Relaxed structures: P4/nmm PrOBr(001) on P63/mmc WSe2(0001)

5 cells of PrOBr(001) on 9 of WSe2(0001), with [110] along [1-100]; the film is strained by +2.4% and −1.5% in the plane and −0.3% along its normal. The learned potential PET-MAD placed the film on the substrate, for up to three pairs of terminations. DFT then relaxed up to 6 Å on each side of the interface, with the rest of the substrate held and the rest of the film rigid, and the same atoms of each slab alone.

The interface (30 Br, 30 O, 30 Pr, 72 Se and 36 W atoms), relaxed in r2SCAN+rVV10:
198
Lattice="0 5.7146 0 -14.8469 -2.8573 0 0 0 60.48" pbc="T T F"
Se -13.191 -1.912 6.771
Se -14.841 0.946 6.771
Se -11.541 0.946 6.771
Se -8.242 0.946 6.771
Se -4.942 0.946 6.771
Se -1.643 0.946 6.771
Se -9.892 3.803 6.771
Se -6.592 3.803 6.771
Se -3.293 3.803 6.771
W -14.843 -0.959 8.434
W -11.544 -0.959 8.434
W -8.245 -0.959 8.434
W -13.194 1.898 8.434
W -9.894 1.898 8.434
W -6.595 1.898 8.434
W -3.296 1.898 8.434
W -4.945 4.755 8.434
W -1.646 4.755 8.434
Se -13.193 -1.912 10.095
Se -14.843 0.945 10.095
Se -11.544 0.945 10.095
Se -8.245 0.945 10.095
Se -4.945 0.945 10.095
Se -1.646 0.945 10.095
Se -9.894 3.803 10.095
Se -6.595 3.802 10.095
Se -3.296 3.803 10.095
Se -11.548 -0.952 13.411
Se -8.248 -0.952 13.411
Se -4.949 -0.952 13.411
Se -13.197 1.905 13.411
Se -9.898 1.905 13.411
Se -6.599 1.905 13.411
Se -3.299 1.905 13.411
Se 0 1.905 13.411
Se -1.65 4.762 13.411
W -13.197 -1.905 15.077
W -9.898 -1.905 15.077
W -11.548 0.952 15.077
W -8.248 0.952 15.077
W -4.949 0.952 15.077
W -1.65 0.952 15.077
W -6.599 3.81 15.077
W -3.299 3.81 15.077
W 0 3.81 15.077
Se -11.548 -0.952 16.743
Se -8.248 -0.952 16.743
Se -4.949 -0.952 16.743
Se -13.197 1.905 16.743
Se -9.898 1.905 16.743
Se -6.599 1.905 16.743
Se -3.299 1.905 16.743
Se 0 1.905 16.743
Se -1.65 4.762 16.743
Se -13.197 -1.905 19.952
Se -9.898 -1.905 19.952
Se -11.548 0.952 19.952
Se -8.248 0.952 19.952
Se -4.949 0.952 19.952
Se -1.65 0.952 19.952
Se -6.599 3.81 19.952
Se -3.299 3.81 19.952
Se 0 3.81 19.952
W -11.548 -0.952 21.619
W -8.248 -0.952 21.619
W -4.949 -0.952 21.619
W -13.197 1.905 21.619
W -9.898 1.905 21.619
W -6.599 1.905 21.619
W -3.299 1.905 21.619
W 0 1.905 21.619
W -1.65 4.762 21.619
Se -13.197 -1.905 23.285
Se -9.898 -1.905 23.285
Se -11.548 0.952 23.285
Se -8.248 0.952 23.285
Se -4.949 0.952 23.285
Se -1.65 0.952 23.285
Se -6.599 3.81 23.285
Se -3.299 3.81 23.285
Se 0 3.81 23.285
Se -11.556 -0.943 26.575
Se -8.256 -0.94 26.573
Se -4.955 -0.943 26.575
Se -13.203 1.915 26.574
Se -9.907 1.916 26.573
Se -6.605 1.917 26.573
Se -3.309 1.915 26.574
Se -0.007 1.918 26.573
Se -1.658 4.775 26.573
W -13.207 -1.895 28.242
W -9.905 -1.894 28.24
W -11.554 0.961 28.243
W -8.256 0.967 28.238
W -4.958 0.961 28.242
W -1.658 0.966 28.239
W -6.606 3.821 28.24
W -3.305 3.819 28.242
W -0.007 3.824 28.239
Se -11.557 -0.949 29.906
Se -8.256 -0.933 29.902
Se -4.955 -0.948 29.906
Se -13.203 1.912 29.907
Se -9.905 1.917 29.907
Se -6.607 1.918 29.907
Se -3.31 1.911 29.907
Se -0.01 1.923 29.904
Se -1.655 4.779 29.904
Br -14.265 -2.385 33.328
Br -11.296 0.497 33.329
Br -5.357 0.494 33.329
Br -8.326 3.319 33.327
Br -2.388 3.334 33.328
Pr -14.265 0.48 34.917
Pr -8.326 0.481 34.917
Pr -2.388 0.48 34.917
Pr -11.296 3.336 34.917
Pr -5.357 3.336 34.917
O -12.78 -0.949 36.091
O -9.811 -0.949 36.091
O -6.842 -0.949 36.091
O -12.78 1.908 36.095
O -9.811 1.908 36.095
O -6.842 1.908 36.095
O -3.872 1.908 36.094
O -0.903 1.908 36.093
O -3.872 4.766 36.092
O -0.903 4.766 36.093
Pr -14.265 -2.377 37.274
Pr -11.296 0.479 37.274
Pr -5.357 0.479 37.274
Pr -8.326 3.338 37.274
Pr -2.388 3.337 37.274
Br -14.265 0.48 38.763
Br -8.326 0.48 38.763
Br -2.388 0.48 38.763
Br -11.296 3.337 38.763
Br -5.357 3.337 38.763
Br -14.264 -2.379 40.767
Br -11.295 0.478 40.767
Br -5.356 0.478 40.767
Br -8.326 3.336 40.767
Br -2.387 3.336 40.767
Pr -14.266 0.479 42.26
Pr -8.327 0.479 42.26
Pr -2.388 0.479 42.26
Pr -11.296 3.336 42.26
Pr -5.357 3.336 42.26
O -12.78 -0.949 43.44
O -9.814 -0.948 43.437
O -6.841 -0.949 43.44
O -12.783 1.909 43.437
O -9.811 1.908 43.44
O -6.844 1.909 43.437
O -3.872 1.908 43.44
O -0.906 1.909 43.437
O -3.875 4.766 43.437
O -0.903 4.765 43.44
Pr -14.265 -2.376 44.617
Pr -11.296 0.482 44.617
Pr -5.357 0.482 44.617
Pr -8.327 3.339 44.617
Pr -2.388 3.339 44.617
Br -14.265 0.48 46.11
Br -8.326 0.48 46.11
Br -2.388 0.48 46.11
Br -11.296 3.337 46.11
Br -5.357 3.337 46.11
Br -14.264 -2.379 48.114
Br -11.295 0.478 48.114
Br -5.356 0.478 48.114
Br -8.326 3.336 48.114
Br -2.387 3.336 48.114
Pr -14.268 0.481 49.619
Pr -8.329 0.481 49.619
Pr -2.39 0.481 49.619
Pr -11.298 3.339 49.619
Pr -5.36 3.338 49.619
O -12.776 -0.95 50.831
O -9.81 -0.948 50.829
O -6.837 -0.95 50.831
O -12.779 1.909 50.829
O -9.806 1.908 50.831
O -6.84 1.909 50.829
O -3.868 1.908 50.831
O -0.902 1.909 50.829
O -3.871 4.766 50.829
O -0.898 4.765 50.831
Pr -14.264 -2.378 52.035
Pr -11.294 0.479 52.035
Pr -5.355 0.479 52.035
Pr -8.325 3.336 52.035
Pr -2.386 3.336 52.035
Br -14.265 0.477 53.638
Br -8.326 0.477 53.638
Br -2.387 0.477 53.638
Br -11.295 3.334 53.638
Br -5.356 3.334 53.638

The strained slab of P4/nmm PrOBr(001) alone (30 Br, 30 O and 30 Pr atoms), relaxed in r2SCAN+rVV10:
90
Lattice="0 5.7146 0 -14.8469 -2.8573 0 0 0 33.6" pbc="T T F"
Br -14.264 -2.381 6.673
Br -11.295 0.476 6.673
Br -5.356 0.476 6.673
Br -8.325 3.333 6.673
Br -2.387 3.334 6.673
Pr -14.265 0.477 8.272
Pr -8.326 0.477 8.272
Pr -2.387 0.477 8.272
Pr -11.296 3.334 8.272
Pr -5.357 3.334 8.272
O -12.78 -0.952 9.448
O -9.811 -0.952 9.448
O -6.841 -0.952 9.448
O -12.78 1.905 9.448
O -9.811 1.905 9.448
O -6.841 1.905 9.448
O -3.872 1.905 9.448
O -0.903 1.905 9.448
O -3.872 4.763 9.448
O -0.903 4.763 9.448
Pr -14.265 -2.381 10.63
Pr -11.296 0.477 10.63
Pr -5.357 0.477 10.63
Pr -8.326 3.334 10.63
Pr -2.387 3.334 10.63
Br -14.265 0.476 12.126
Br -8.326 0.476 12.126
Br -2.387 0.476 12.126
Br -11.295 3.333 12.126
Br -5.357 3.333 12.126
Br -14.264 -2.383 14.13
Br -11.295 0.475 14.13
Br -5.356 0.475 14.13
Br -8.325 3.332 14.13
Br -2.387 3.332 14.13
Pr -14.265 0.475 15.622
Pr -8.326 0.475 15.622
Pr -2.388 0.475 15.622
Pr -11.296 3.333 15.622
Pr -5.357 3.333 15.622
O -12.78 -0.953 16.802
O -9.813 -0.952 16.8
O -6.841 -0.953 16.802
O -12.783 1.905 16.8
O -9.811 1.904 16.802
O -6.844 1.905 16.8
O -3.872 1.904 16.802
O -0.905 1.905 16.8
O -3.875 4.762 16.8
O -0.902 4.762 16.802
Pr -14.265 -2.379 17.979
Pr -11.296 0.478 17.979
Pr -5.357 0.478 17.979
Pr -8.326 3.335 17.979
Pr -2.388 3.335 17.979
Br -14.265 0.476 19.472
Br -8.326 0.476 19.472
Br -2.387 0.476 19.472
Br -11.295 3.333 19.472
Br -5.357 3.333 19.472
Br -14.264 -2.383 21.476
Br -11.295 0.475 21.476
Br -5.356 0.475 21.476
Br -8.325 3.332 21.476
Br -2.387 3.332 21.476
Pr -14.267 0.477 22.981
Pr -8.329 0.477 22.981
Pr -2.39 0.477 22.981
Pr -11.298 3.335 22.981
Pr -5.359 3.335 22.981
O -12.775 -0.953 24.193
O -9.81 -0.952 24.191
O -6.837 -0.953 24.193
O -12.779 1.905 24.191
O -9.806 1.904 24.193
O -6.84 1.905 24.191
O -3.867 1.904 24.193
O -0.902 1.905 24.191
O -3.871 4.763 24.191
O -0.898 4.761 24.193
Pr -14.263 -2.382 25.397
Pr -11.294 0.475 25.397
Pr -5.355 0.475 25.397
Pr -8.325 3.333 25.397
Pr -2.386 3.333 25.397
Br -14.264 0.473 27
Br -8.325 0.473 27
Br -2.387 0.473 27
Br -11.295 3.331 27
Br -5.356 3.331 27
